Relaxed point defects in SbPGa2 (I-42d)

Each is one defect in a periodic cell, named by the atoms that it adds and removes. Nearby atoms may have rearranged, and its site needn't be the most stable one. Unless it was free, the lattice is the bulk crystal's, which may come from another functional.

One P vacancy (Ga24P11Sb12, charge -3), loosely relaxed in r2SCAN+rVV10:
47
Lattice="2.8872 -8.6614 -5.7235 2.8872 8.6614 -5.7235 8.6614 -2.8872 5.7235" pbc="T T T"
Sb 5.771 0.004 -11.423
Sb 5.846 -2.815 -8.534
Sb 5.731 2.768 -8.445
Ga 4.314 -4.447 -7.137
Ga 6.985 -0.701 -7.028
Ga 4.618 0.597 -6.907
Sb 8.549 -2.741 -5.833
Sb 3.017 2.726 -5.759
P 5.768 -5.721 -5.736
Sb 8.587 2.812 -5.664
P 5.789 5.741 -5.719
Sb 2.95 -2.815 -5.589
Ga 6.748 0.955 -4.556
Ga 4.724 -0.92 -4.525
Ga 4.559 -7.154 -4.278
Ga 12.764 -4.392 -4.283
Ga 6.978 -4.222 -4.319
Ga 10.323 -1.491 -4.301
Ga 4.537 4.283 -4.265
P 5.8 -8.636 -2.902
Sb 8.633 -5.712 -2.878
P 11.572 -2.932 -2.876
P 5.72 -2.767 -2.936
Sb 8.681 -0.008 -2.897
P 5.813 2.779 -2.932
Sb 2.842 0.004 -2.843
P 11.556 2.855 -2.838
Ga 4.376 -4.118 -1.477
Ga 7.24 -1.689 -1.468
Ga 4.306 1.689 -1.453
Ga 7.152 4.1 -1.478
Ga 10.112 -9.88 -1.425
Ga 7.21 -7.394 -1.437
Ga 10.139 -4.14 -1.412
Ga 1.443 -1.669 -1.398
Ga 10.136 1.574 -1.418
P 8.665 -8.655 0.004
P 8.674 -2.89 0.011
Sb 5.778 -0.003 -0.037
P 8.649 2.867 -0.026
Ga 7.435 -4.38 1.403
Ga 4.124 -1.442 1.413
Ga 7.388 1.47 1.427
Ga 9.938 -7.263 1.477
Ga 9.886 -1.399 1.455
Sb 5.788 -2.897 2.854
P 8.641 0.062 2.872

One P vacancy (Ga24P11Sb12, charge +1), loosely relaxed in r2SCAN+rVV10:
47
Lattice="2.8872 -8.6614 -5.7235 2.8872 8.6614 -5.7235 8.6614 -2.8872 5.7235" pbc="T T T"
Sb 5.751 -2.902 -8.622
Sb 5.798 2.861 -8.584
Ga 7.063 -1.113 -7.202
Ga 4.335 -4.535 -7.144
Ga 4.603 0.996 -7.087
Sb 2.97 2.772 -5.781
P 5.787 -5.733 -5.707
Sb 2.998 -2.808 -5.678
Sb 8.608 -2.796 -5.745
Sb 8.539 2.806 -5.724
Ga 4.573 -7.199 -4.316
Ga 7.025 -4.291 -4.275
Ga 12.763 -4.338 -4.325
Ga 10.37 -1.432 -4.294
Ga 4.71 -1.192 -4.319
Ga 6.841 1.271 -4.276
Ga 4.543 4.298 -4.331
P 5.757 -8.643 -2.868
P 5.785 -2.837 -2.878
P 5.716 2.869 -2.861
P 11.532 2.874 -2.884
Sb 8.665 -5.762 -2.842
P 11.601 -2.907 -2.826
Sb 8.656 -0.061 -2.846
Sb 2.88 0.035 -2.847
Ga 10.119 -9.878 -1.454
Ga 4.31 -4.084 -1.468
Ga 10.107 1.639 -1.453
Ga 7.201 4.108 -1.471
Ga 7.198 -7.423 -1.427
Ga 10.126 -4.124 -1.414
Ga 1.422 -1.672 -1.449
Ga 7.21 -1.689 -1.388
Ga 4.309 1.668 -1.386
P 8.687 -8.637 -0.02
P 2.863 -2.883 -0.02
P 8.653 -2.927 0.014
Sb 5.766 -0.002 0.019
P 8.636 2.871 -0.012
Ga 9.908 -7.204 1.436
Ga 7.373 -4.365 1.421
Ga 4.086 -1.457 1.428
Ga 9.885 -1.447 1.426
Ga 7.421 1.446 1.446
Sb 5.76 -2.879 2.855
P 8.677 0.021 2.852
Sb 8.669 -2.871 5.702

One P vacancy (Ga24P11Sb12, charge -1), loosely relaxed in r2SCAN+rVV10:
47
Lattice="2.8872 -8.6614 -5.7235 2.8872 8.6614 -5.7235 8.6614 -2.8872 5.7235" pbc="T T T"
Sb 5.774 -2.935 -8.699
Ga 6.833 -0.925 -7.319
Ga 4.719 0.863 -7.271
Ga 4.336 -4.463 -7.139
Sb 8.505 -2.677 -5.837
Sb 3.057 2.638 -5.814
P 5.795 -5.684 -5.711
P 5.763 5.736 -5.734
Sb 3.114 -2.661 -5.64
Sb 8.438 2.674 -5.643
Ga 10.339 -1.413 -4.362
Ga 4.571 -7.149 -4.343
Ga 12.732 -4.381 -4.347
Ga 7.034 -4.22 -4.279
Ga 4.555 4.231 -4.343
Ga 4.89 -1.012 -4.155
Ga 6.65 1.002 -4.169
P 5.735 -8.637 -2.921
Sb 2.895 -5.754 -2.904
P 11.564 -2.894 -2.933
Sb 8.643 5.779 -2.87
Sb 8.662 -5.723 -2.837
P 5.794 -2.848 -2.797
Sb 8.694 -0.069 -2.814
Sb 2.868 0.021 -2.766
P 5.754 2.842 -2.843
P 11.541 2.855 -2.85
Ga 10.117 -9.869 -1.46
Ga 7.158 -7.407 -1.451
Ga 4.345 -4.148 -1.422
Ga 10.164 -4.092 -1.411
Ga 1.421 -1.675 -1.406
Ga 7.269 -1.717 -1.352
Ga 10.16 1.556 -1.414
Ga 4.305 1.705 -1.373
Ga 7.157 4.145 -1.443
Sb 11.535 -11.534 -0.005
P 8.695 -8.585 -0.049
Sb 5.771 -0.008 0.011
P 8.627 2.846 -0.045
P 8.656 -2.972 0.077
Ga 9.976 -7.119 1.386
Ga 7.328 -4.448 1.439
Ga 4.079 -1.455 1.417
Ga 9.918 -1.461 1.454
Ga 7.405 1.45 1.454
P 8.688 0.036 2.861

One Sb vacancy (Ga24P12Sb11, charge +3), relaxed in r2SCAN+rVV10:
47
Lattice="2.8872 -8.6614 -5.7235 2.8872 8.6614 -5.7235 8.6614 -2.8872 5.7235" pbc="T T T"
Sb 5.828 -2.874 -8.605
P 8.678 -0.032 -8.581
Sb 5.727 2.85 -8.583
Ga 4.309 -4.507 -7.149
Ga 7.198 -1.196 -7.125
Ga 4.323 1.18 -7.119
P 5.8 -5.742 -5.783
Sb 8.651 -2.883 -5.744
P 5.762 -0.004 -5.695
P 11.528 0.002 -5.689
Sb 8.667 2.873 -5.706
P 5.808 5.731 -5.674
Ga 7 -4.3 -4.287
Ga 10.285 -1.463 -4.299
Ga 4.534 -1.449 -4.271
Ga 7.006 1.431 -4.281
Ga 4.544 4.273 -4.301
Ga 4.813 -6.957 -4.076
Ga 12.529 -4.593 -4.088
Sb 8.664 -5.761 -2.88
P 5.765 -2.883 -2.861
P 11.542 -2.878 -2.875
Sb 8.666 -0.009 -2.866
P 5.778 2.873 -2.871
P 11.551 2.866 -2.864
Sb 8.686 5.712 -2.858
Sb 2.863 0.055 -2.84
Ga 9.854 -9.641 -1.667
Ga 1.71 -1.907 -1.634
Ga 7.224 -7.408 -1.439
Ga 4.364 -4.147 -1.447
Ga 10.093 -4.116 -1.432
Ga 7.222 -1.67 -1.447
Ga 10.131 1.613 -1.439
Ga 4.371 1.658 -1.422
Ga 7.168 4.114 -1.431
P 8.656 2.867 -0.076
Sb 11.549 -5.751 -0.005
P 8.66 -2.887 -0.023
Sb 5.791 -0.008 -0.025
Sb 11.546 -0.025 -0.001
Ga 9.915 -7.206 1.399
Ga 7.479 -4.335 1.401
Ga 9.858 -1.454 1.405
Ga 4.161 -1.429 1.42
Ga 7.417 1.453 1.41
P 8.68 0.018 2.845

One Sb vacancy (Ga24P12Sb11, charge -3), loosely relaxed in r2SCAN+rVV10:
47
Lattice="2.8872 -8.6614 -5.7235 2.8872 8.6614 -5.7235 8.6614 -2.8872 5.7235" pbc="T T T"
Sb 5.718 -2.757 -8.772
Ga 4.361 -4.476 -7.271
Ga 7.203 -1.233 -7.225
Ga 4.316 1.219 -7.233
P 5.759 -5.74 -5.813
Sb 8.668 -2.898 -5.774
P 5.735 -0.023 -5.741
P 11.553 0.03 -5.687
Sb 2.895 2.857 -5.726
P 5.788 5.77 -5.671
Ga 4.187 -7.474 -4.959
Ga 13.129 -4.015 -4.971
Ga 6.986 -4.348 -4.332
Ga 10.325 -1.437 -4.294
Ga 6.997 1.418 -4.33
Ga 4.551 4.333 -4.269
Ga 4.484 -1.432 -4.246
P 5.66 -8.614 -2.995
Sb 2.939 -5.87 -2.988
P 11.661 -2.931 -3.037
Sb 8.666 -5.782 -2.879
P 5.768 -2.901 -2.865
Sb 8.635 -0.031 -2.859
P 5.784 2.852 -2.879
Sb 2.783 -0.072 -2.711
Ga 7.179 -7.478 -1.481
Ga 4.283 -4.151 -1.458
Ga 10.177 -4.085 -1.513
Ga 10.103 1.65 -1.457
Ga 4.318 1.652 -1.458
Ga 7.262 4.068 -1.461
Ga 7.198 -1.678 -1.388
Ga 10.411 -10.167 -0.785
Ga 1.143 -1.349 -0.782
Sb 5.799 -5.763 0.014
Sb 11.541 -5.777 -0.018
P 8.699 -2.903 -0.007
Sb 5.754 -0.011 0.041
P 8.693 2.859 -0.003
Ga 9.857 -7.174 1.524
Ga 7.474 -4.328 1.503
Ga 4.139 -1.498 1.549
Ga 9.902 -1.457 1.496
Ga 7.484 1.388 1.484
P 8.73 -5.664 3.023
Sb 5.925 -2.835 3.031
P 8.637 -0.109 2.99

One Sb vacancy (Ga24P12Sb11, charge +1), relaxed in r2SCAN+rVV10:
47
Lattice="2.8872 -8.6614 -5.7235 2.8872 8.6614 -5.7235 8.6614 -2.8872 5.7235" pbc="T T T"
Sb 5.796 -2.842 -8.64
P 8.626 -0.032 -8.629
Sb 5.723 2.866 -8.603
Ga 4.309 -4.516 -7.211
Ga 7.202 -1.224 -7.141
Ga 4.315 1.205 -7.144
P 5.764 -5.767 -5.8
Sb 8.649 -2.905 -5.736
P 5.749 -0.012 -5.707
P 11.557 -0.014 -5.706
Sb 8.664 2.874 -5.729
P 5.756 5.784 -5.682
Ga 12.846 -4.293 -4.41
Ga 4.538 -7.172 -4.337
Ga 6.982 -4.353 -4.293
Ga 4.524 -1.468 -4.273
Ga 10.299 -1.44 -4.294
Ga 7.003 1.429 -4.297
Ga 4.55 4.309 -4.286
Sb 8.672 -5.777 -2.881
P 5.77 -2.897 -2.863
P 11.599 -2.877 -2.937
Sb 8.655 -0.01 -2.863
P 5.782 2.874 -2.872
Sb 2.861 0.007 -2.825
Sb 8.707 5.755 -2.82
Ga 7.222 -7.447 -1.487
Ga 4.318 -4.12 -1.459
Ga 10.14 -4.113 -1.478
Ga 4.35 1.654 -1.451
Ga 7.222 -1.674 -1.429
Ga 10.105 1.648 -1.448
Ga 7.212 4.098 -1.441
Ga 10.176 -10.009 -1.282
Ga 1.41 -1.586 -1.328
Sb 11.547 -5.77 -0.019
P 8.691 -2.892 -0.032
Sb 5.79 0.003 -0.009
Sb 11.547 -0.003 -0.007
P 8.682 2.881 -0.024
Ga 9.88 -7.18 1.434
Ga 7.456 -4.326 1.416
Ga 9.894 -1.451 1.427
Ga 4.155 -1.445 1.442
Ga 7.453 1.419 1.467
P 8.665 -5.723 2.916
P 8.66 -0.08 2.918

One Sb vacancy (Ga24P12Sb11, charge -1), loosely relaxed in r2SCAN+rVV10:
47
Lattice="2.8872 -8.6614 -5.7235 2.8872 8.6614 -5.7235 8.6614 -2.8872 5.7235" pbc="T T T"
Sb 5.684 -2.682 -8.812
Ga 4.332 -4.485 -7.286
Ga 7.188 -1.241 -7.211
Ga 4.304 1.227 -7.2
P 5.759 -5.764 -5.837
Sb 8.644 -2.895 -5.758
P 5.754 -0.005 -5.748
P 11.54 0.02 -5.611
Ga 4.489 -7.66 -4.847
Ga 12.812 -3.871 -4.76
Ga 6.999 -4.392 -4.337
Ga 4.563 -1.481 -4.311
Ga 6.981 1.447 -4.317
Ga 4.506 4.384 -4.293
Ga 10.233 -1.401 -4.238
Sb 2.955 -5.976 -3.056
P 5.751 -8.684 -2.926
Sb 8.669 -5.804 -2.862
P 5.795 -2.925 -2.887
P 11.522 -2.876 -2.914
Sb 2.936 0.016 -2.873
P 5.765 2.915 -2.907
Sb 8.613 0.05 -2.808
Sb 8.713 5.727 -2.789
Ga 7.225 -7.484 -1.457
Ga 4.322 -4.219 -1.535
Ga 4.36 1.698 -1.48
Ga 10.111 -4.115 -1.447
Ga 7.192 -1.673 -1.4
Ga 10.119 1.729 -1.41
Ga 7.207 4.057 -1.43
Ga 1.544 -1.242 -1.028
Ga 10.09 -10.283 -0.947
Sb 5.815 -5.789 0.021
Sb 11.549 -5.783 -0.015
P 2.926 -2.905 0.008
P 8.671 -2.891 0.005
Sb 5.762 0.004 0.019
Sb 11.541 0.007 -0.008
P 8.657 2.888 0.042
Ga 7.501 -4.349 1.492
Ga 4.165 -1.499 1.49
Ga 9.882 -1.444 1.473
Ga 7.464 1.35 1.531
Ga 9.923 -7.163 1.56
P 8.779 -5.596 3.085
P 8.609 -0.197 3.06

One Ga vacancy (Ga23P12Sb12, charge -3), relaxed in r2SCAN+rVV10:
47
Lattice="2.8872 -8.6614 -5.7235 2.8872 8.6614 -5.7235 8.6614 -2.8872 5.7235" pbc="T T T"
Sb 5.751 -2.845 -8.608
Ga 4.411 1.306 -7.257
Ga 7.301 -1.221 -7.192
Ga 4.398 -4.561 -7.147
P 5.786 -0.005 -5.772
P 5.655 -5.886 -5.695
Sb 8.642 -2.924 -5.686
Sb 2.905 2.873 -5.744
Sb 3.097 -8.454 -5.46
Ga 6.914 -4.423 -4.357
Ga 12.828 -4.25 -4.409
Ga 10.345 -1.457 -4.312
Ga 4.536 -1.43 -4.32
Ga 7.01 1.452 -4.341
Ga 4.542 4.362 -4.295
Sb 3.074 -5.922 -3.109
P 5.675 -8.568 -2.917
Sb 8.615 -5.807 -2.856
P 5.748 -2.914 -2.891
P 11.567 -2.894 -2.874
Sb 8.656 -0.009 -2.879
P 5.787 2.887 -2.893
Sb 2.882 -0.012 -2.836
Ga 7.183 -7.56 -1.453
Ga 4.217 -4.167 -1.515
Ga 10.106 -4.129 -1.458
Ga 7.167 -1.665 -1.439
Ga 4.283 1.746 -1.416
Ga 10.101 1.666 -1.432
Ga 7.221 4.127 -1.444
Ga 10.195 -9.957 -1.335
Ga 1.346 -1.579 -1.308
Sb 5.782 -5.773 -0.072
P 8.702 -8.653 0.018
Sb 11.529 -5.799 -0.002
P 2.892 -2.871 -0.004
P 8.649 -2.892 -0.022
Sb 5.718 0.003 0.002
P 8.649 2.881 -0.004
Ga 7.405 -4.338 1.426
Ga 9.889 -1.447 1.434
Ga 7.416 1.429 1.437
Ga 4.042 -1.402 1.521
Ga 9.924 -7.26 1.554
P 8.651 -5.74 2.88
Sb 5.798 -2.855 2.87
P 8.665 0.003 2.87

One interstitial Ga atom (Ga25P12Sb12, charge +3), loosely relaxed in r2SCAN+rVV10:
49
Lattice="2.8872 -8.6614 -5.7235 2.8872 8.6614 -5.7235 8.6614 -2.8872 5.7235" pbc="T T T"
Sb 5.878 -2.871 -8.499
Ga 4.437 1.117 -7.263
Ga 4.328 -4.578 -7.041
Ga 7.315 -1.091 -7.033
Sb 2.928 2.906 -5.787
P 5.784 -5.806 -5.688
Sb 8.643 -2.9 -5.691
P 5.757 0.019 -5.681
P 11.526 0.012 -5.702
Ga 4.541 -7.219 -4.257
Ga 6.985 -4.348 -4.273
Ga 12.795 -4.24 -4.34
Ga 4.568 -1.479 -4.286
Ga 10.317 -1.435 -4.29
Ga 7.02 1.464 -4.282
Ga 4.634 4.34 -4.301
P 5.785 -8.645 -2.859
P 5.779 -2.901 -2.864
P 11.53 -2.899 -2.864
Sb 2.932 -0.016 -2.868
Sb 8.642 -0.021 -2.868
P 5.772 2.869 -2.856
Sb 8.641 -5.759 -2.819
Sb 2.888 -5.745 -2.847
Ga 10.086 1.709 -1.569
Ga 1.468 -1.666 -1.454
Ga 7.218 -1.684 -1.45
Ga 7.153 4.189 -1.503
Ga 10.029 -9.914 -1.361
Ga 7.207 -7.428 -1.405
Ga 4.351 -4.103 -1.414
Ga 10.116 -4.125 -1.427
Ga 4.324 1.66 -1.422
Sb 5.745 -0.05 -0.053
Sb 5.769 -5.765 0.003
Sb 11.54 -5.764 0.008
P 2.906 -2.866 -0.019
P 8.65 -2.907 -0.043
Sb 0.057 0.016 -0.029
P 8.649 2.927 -0.047
Ga 9.888 -7.226 1.432
Ga 7.451 -4.339 1.401
Ga 9.883 -1.566 1.436
Ga 7.266 1.442 1.401
Ga 4.106 -1.454 1.451
Ga 10.014 1.462 1.457
P 8.696 -5.741 2.822
Sb 5.807 -2.883 2.832
P 8.657 -0.045 2.864

One interstitial Ga atom (Ga25P12Sb12, charge +1), relaxed in r2SCAN+rVV10:
49
Lattice="2.8872 -8.6614 -5.7235 2.8872 8.6614 -5.7235 8.6614 -2.8872 5.7235" pbc="T T T"
Sb 5.774 -2.904 -8.584
P 8.649 -0.003 -8.585
Ga 7.169 -1.199 -7.177
Ga 4.325 1.24 -7.155
Ga 4.362 -4.549 -7.127
P 5.788 -5.784 -5.71
Sb 2.895 -2.909 -5.727
Sb 8.667 -2.808 -5.74
P 5.756 0.011 -5.732
P 5.758 5.771 -5.722
Sb 2.893 8.645 -5.709
Ga 8.672 -5.759 -5.591
Ga 4.542 -7.212 -4.28
Ga 12.779 -4.343 -4.279
Ga 4.536 -1.436 -4.317
Ga 10.339 -1.423 -4.268
Ga 7.003 1.443 -4.317
Ga 4.536 4.327 -4.307
Ga 6.935 -4.24 -4.202
Sb 2.889 -5.767 -2.858
P 11.567 -2.879 -2.874
Sb 2.829 -0.055 -2.922
Sb 8.656 0.007 -2.869
P 5.794 2.895 -2.899
P 11.541 2.888 -2.865
P 5.715 -2.823 -2.816
Sb 8.646 -5.773 -2.74
Ga 4.273 1.585 -1.546
Ga 7.313 4.213 -1.542
Ga 10.122 -9.898 -1.392
Ga 7.178 -7.481 -1.383
Ga 4.308 -4.11 -1.414
Ga 10.168 -4.085 -1.42
Ga 1.425 -1.677 -1.421
Ga 7.256 -1.675 -1.441
Ga 10.096 1.66 -1.436
P 8.671 -8.667 0.006
Sb 5.773 -5.766 -0.007
P 8.685 -2.899 -0.03
Sb 5.768 -0.062 -0.016
Sb 11.536 0.003 -0.014
P 8.661 2.879 0.007
Ga 9.886 -7.217 1.442
Ga 7.471 -4.345 1.394
Ga 9.882 -1.452 1.406
Ga 4.076 -1.447 1.434
Ga 7.489 1.352 1.532
Sb 5.854 -2.825 2.784
P 8.725 -0.06 2.922

Ga in place of one P atom (Ga25P11Sb12, charge -2), relaxed in r2SCAN+rVV10:
48
Lattice="2.8872 -8.6614 -5.7235 2.8872 8.6614 -5.7235 8.6614 -2.8872 5.7235" pbc="T T T"
Sb 5.786 -2.87 -8.584
Sb 5.737 2.872 -8.576
Ga 7.244 -1.156 -7.184
Ga 4.269 1.16 -7.161
Ga 4.323 -4.516 -7.142
Sb 8.625 -2.886 -5.769
Ga 5.772 0.002 -5.756
P 5.759 -5.781 -5.722
Sb 14.424 -2.903 -5.706
P 11.529 -0.019 -5.738
Sb 8.683 2.855 -5.65
P 5.788 5.759 -5.722
Ga 4.538 -7.218 -4.274
Ga 6.999 -4.334 -4.291
Ga 12.748 -4.333 -4.264
Ga 4.627 -1.475 -4.29
Ga 10.244 -1.44 -4.332
Ga 6.919 1.444 -4.265
Ga 4.531 4.33 -4.284
P 5.831 -8.682 -2.928
Sb 8.664 -5.779 -2.855
P 11.478 -2.858 -2.926
Sb 2.903 -0.036 -2.866
Sb 8.66 0.036 -2.859
P 11.552 2.884 -2.854
P 5.764 -2.953 -2.811
P 5.78 2.935 -2.818
Ga 7.25 -1.681 -1.461
Ga 10.109 -9.896 -1.428
Ga 7.201 -7.44 -1.434
Ga 4.343 -4.188 -1.389
Ga 10.125 -4.107 -1.439
Ga 1.449 -1.659 -1.416
Ga 4.318 1.67 -1.447
Ga 10.102 1.668 -1.406
Ga 7.21 4.131 -1.384
Sb 11.531 -5.769 0.032
P 8.694 -2.87 0
Sb 5.807 0 -0.048
Sb 11.557 0.018 -0.031
P 8.657 2.891 0.008
Ga 9.876 -7.228 1.412
Ga 7.473 -4.324 1.417
Ga 4.167 -1.446 1.387
Ga 9.932 -1.429 1.437
Ga 7.433 1.436 1.434
Sb 5.788 -2.901 2.86
P 8.67 -0.002 2.865
